Relaxed point defects in Cd2In4Li3NaS10 (P21)

Each is one defect in a periodic cell, named by the atoms that it adds and removes. Nearby atoms may have rearranged, and its site needn't be the most stable one. Unless it was free, the lattice is the bulk crystal's, which may come from another functional.

Zn in place of one In atom (Cd8In15Li12Na4S40Zn, charge -1), relaxed in r2SCAN+rVV10:
80
Lattice="8.2423 -6.5904 0.0085 8.2423 6.5904 0.0085 -2.0275 0 17.5268" pbc="T T T"
Cd 4.126 -3.259 1.166
S 4.121 -0.709 1.248
S 8.2 -0.701 1.192
Cd 4.139 3.319 1.194
S 8.223 5.886 1.188
Cd 8.24 -3.246 1.254
S 12.353 -0.714 1.26
Cd 8.208 3.34 1.266
In 10.252 0.046 2.347
Li 14.445 0.032 2.34
S 6.165 -4.143 2.392
S 10.317 -4.091 2.432
In 2.024 0.024 2.36
Li 6.189 -0.002 2.389
S 6.163 2.423 2.429
S 10.314 2.517 2.418
S 10.208 -0.881 4.617
S 14.62 -0.8 4.577
In 6.239 -3.311 4.728
S 2.068 -0.873 4.653
S 6.255 -0.835 4.658
Li 10.351 3.267 4.749
Li 10.36 -3.311 4.758
In 6.24 3.32 4.752
S 8.29 -4.109 5.831
In 0.069 0.001 5.829
In 8.254 -0.005 5.839
S 8.295 2.472 5.833
S 12.427 2.488 5.845
S 4.189 2.831 5.942
Na 12.423 -0.296 6.001
Na 4.155 0.168 5.995
Li 8.268 -3.335 8.143
In 4.17 -3.37 8.197
S 8.224 -0.866 8.164
Li 8.143 3.248 8.153
S 8.256 5.729 8.156
Zn 4.194 3.3 8.254
S 4.178 -0.922 8.439
S 12.417 -0.971 8.56
S 2.136 2.442 8.961
S 10.262 2.399 9.07
In 10.299 -0.068 9.29
In 2.053 0.038 9.268
S 6.118 2.458 9.312
S 6.218 -4.166 9.365
Li 6.226 0.027 9.37
Li 14.466 -0.04 9.389
Na 10.314 -3.334 11.494
In 6.136 3.286 11.605
Na 10.283 3.251 11.598
In 6.174 -3.293 11.682
S 6.15 -0.814 11.674
S 2.038 -0.635 11.664
S 10.249 -0.634 11.712
S 6.167 5.78 11.692
In -0.052 0.018 12.794
Li 4.127 0 12.8
In 8.163 0.032 12.816
Li 12.372 -0.022 12.806
S 4.213 -4.176 12.899
S 8.157 -4.1 12.893
S 4.191 2.427 12.893
S 8.09 2.494 12.905
S 0.055 -0.854 15.112
S 8.273 -0.854 15.129
S 4.143 -0.79 15.11
S 12.391 -0.782 15.127
In 4.206 -3.263 15.185
Li 8.264 -3.277 15.161
In 4.203 3.334 15.172
Li 8.245 3.314 15.163
S 6.255 -3.999 16.348
Cd 2.087 0.044 16.342
Cd 10.319 0.025 16.348
Cd 14.483 0.045 16.298
Cd 6.221 0.055 16.295
S 2.1 2.594 16.274
S 10.335 2.58 16.265
S 6.242 2.599 16.358

Zn in place of one In atom (Cd8In15Li12Na4S40Zn, charge +1), loosely relaxed in r2SCAN+rVV10:
80
Lattice="8.2423 -6.5904 0.0085 8.2423 6.5904 0.0085 -2.0275 0 17.5268" pbc="T T T"
S 8.087 5.814 1.003
Cd 8.226 3.27 1.147
Cd 4.107 -3.316 1.198
Cd 8.214 -3.272 1.239
S 8.178 -0.737 1.195
Cd 4.086 3.3 1.206
S 12.349 -0.744 1.339
S 4.018 -0.758 1.38
In 1.814 0.014 2.162
Li 14.48 0.039 2.249
S 6.16 -4.167 2.439
Li 6.181 -0.021 2.375
In 10.21 0.016 2.351
S 6.179 2.402 2.374
S 10.267 2.49 2.43
S 10.276 -4.147 2.465
S 1.106 -0.968 4.499
S 7.244 5.668 4.477
S 10.285 -0.876 4.649
Li 10.309 -3.281 4.737
In 6.273 -3.238 4.721
S 6.282 -0.769 4.675
In 6.469 3.144 4.678
Li 10.278 3.147 4.741
Na 12.564 -0.082 5.824
Na 4.019 0.137 5.832
S 12.415 2.655 5.825
S 4.298 2.887 5.79
S 8.283 -4.021 5.898
In 8.315 -0.091 5.898
S 8.374 2.386 5.96
Zn -0.038 0.393 6.344
In 4.205 -3.283 8.22
Li 8.214 -3.261 8.201
S 8.258 -0.842 8.237
Li 8.219 3.331 8.2
S 8.241 5.785 8.222
S 4.163 -0.809 8.331
In 4.257 3.344 8.255
S 12.455 -0.783 8.411
S 2.095 2.458 9.01
S 10.306 2.483 9.1
In 2.056 0.002 9.338
In 10.307 0.025 9.332
S 6.214 -4.118 9.394
Li 6.218 -0.008 9.409
S 6.244 2.456 9.403
Li 14.499 0.012 9.473
Na 10.302 -3.33 11.585
Na 10.314 3.258 11.649
In 6.17 -3.294 11.747
S 6.162 -0.818 11.706
S 2.078 -0.638 11.704
S 10.299 -0.64 11.698
S 6.177 5.764 11.729
In 6.176 3.287 11.757
In -0.025 0.005 12.825
In 8.2 -0.005 12.84
Li 12.382 -0.025 12.826
S 4.217 -4.198 12.938
S 8.158 -4.123 12.921
Li 4.159 -0.03 12.871
S 4.192 2.389 12.901
S 8.153 2.458 12.937
S 0.073 -0.893 15.125
S 8.302 -0.902 15.144
S 12.327 -0.838 15.101
In 4.193 -3.288 15.223
Li 8.276 -3.314 15.187
S 4.108 -0.821 15.174
In 4.177 3.286 15.193
Li 8.28 3.281 15.186
Cd 14.444 0.046 16.13
Cd 6.233 -0.01 16.276
S 2.089 2.54 16.318
S 6.255 2.529 16.287
S 10.335 2.54 16.317
S 6.259 -4.023 16.355
Cd 2.067 -0.003 16.427
Cd 10.321 -0.009 16.401

Zn in place of one In atom (Cd8In15Li12Na4S40Zn, atomic moments summing to 0.6 μB), relaxed in r2SCAN+rVV10:
80
Lattice="8.2423 -6.5904 0.0085 8.2423 6.5904 0.0085 -2.0275 0 17.5268" pbc="T T T"
S 8.154 5.845 1.092
Cd 4.121 -3.29 1.212
S 8.188 -0.737 1.206
Cd 4.121 3.292 1.222
Cd 8.227 3.304 1.225
Cd 8.228 -3.281 1.258
S 4.051 -0.737 1.343
S 12.352 -0.745 1.317
In 1.889 0.012 2.315
Li 14.47 0.007 2.34
S 6.166 -4.173 2.43
Li 6.184 -0.023 2.4
In 10.229 0.006 2.369
S 6.182 2.403 2.421
S 10.293 2.48 2.438
S 10.299 -4.12 2.464
S 1.531 -0.941 4.599
S 6.769 5.729 4.567
In 6.304 -3.295 4.745
S 10.264 -0.882 4.666
S 6.267 -0.82 4.681
Li 10.278 3.226 4.747
In 6.376 3.26 4.722
Li 10.277 -3.303 4.762
Na 12.589 -0.103 5.801
Na 3.926 -0.012 5.778
S 12.415 2.631 5.827
S 4.231 2.738 5.816
S 8.286 -4.121 5.902
In 8.278 -0.053 5.875
S 8.323 2.415 5.926
Zn 0.002 0.194 6.078
S 8.238 5.798 8.147
In 4.192 -3.288 8.199
Li 8.219 -3.3 8.161
S 8.246 -0.855 8.212
In 4.217 3.31 8.23
Li 8.224 3.356 8.169
S 4.158 -0.817 8.341
S 12.439 -0.811 8.401
S 2.074 2.47 9.077
S 10.295 2.476 9.101
In 2.018 0.001 9.278
In 10.294 0.014 9.293
S 6.204 -4.118 9.385
Li 6.22 -0.004 9.377
Li 14.514 0.005 9.402
S 6.233 2.463 9.387
Na 10.315 -3.316 11.628
Na 10.325 3.28 11.641
In 6.169 -3.284 11.719
S 6.166 -0.806 11.689
S 2.066 -0.617 11.671
S 10.297 -0.62 11.681
In 6.176 3.303 11.725
S 6.178 5.781 11.691
In -0.029 0.015 12.806
Li 4.152 -0.021 12.845
In 8.199 0.014 12.823
Li 12.393 -0.017 12.824
S 4.222 -4.184 12.932
S 8.144 -4.109 12.921
S 4.217 2.402 12.917
S 8.151 2.48 12.928
S 0.072 -0.879 15.109
S 8.302 -0.878 15.13
S 12.362 -0.818 15.115
In 4.206 -3.276 15.221
Li 8.278 -3.298 15.19
S 4.125 -0.806 15.157
In 4.204 3.301 15.21
Li 8.275 3.29 15.194
Cd 14.472 0.038 16.22
Cd 6.237 0.007 16.298
S 2.103 2.557 16.309
S 6.263 2.551 16.339
S 10.345 2.556 16.312
S 6.267 -4.015 16.356
Cd 2.072 0.006 16.414
Cd 10.331 0.004 16.396
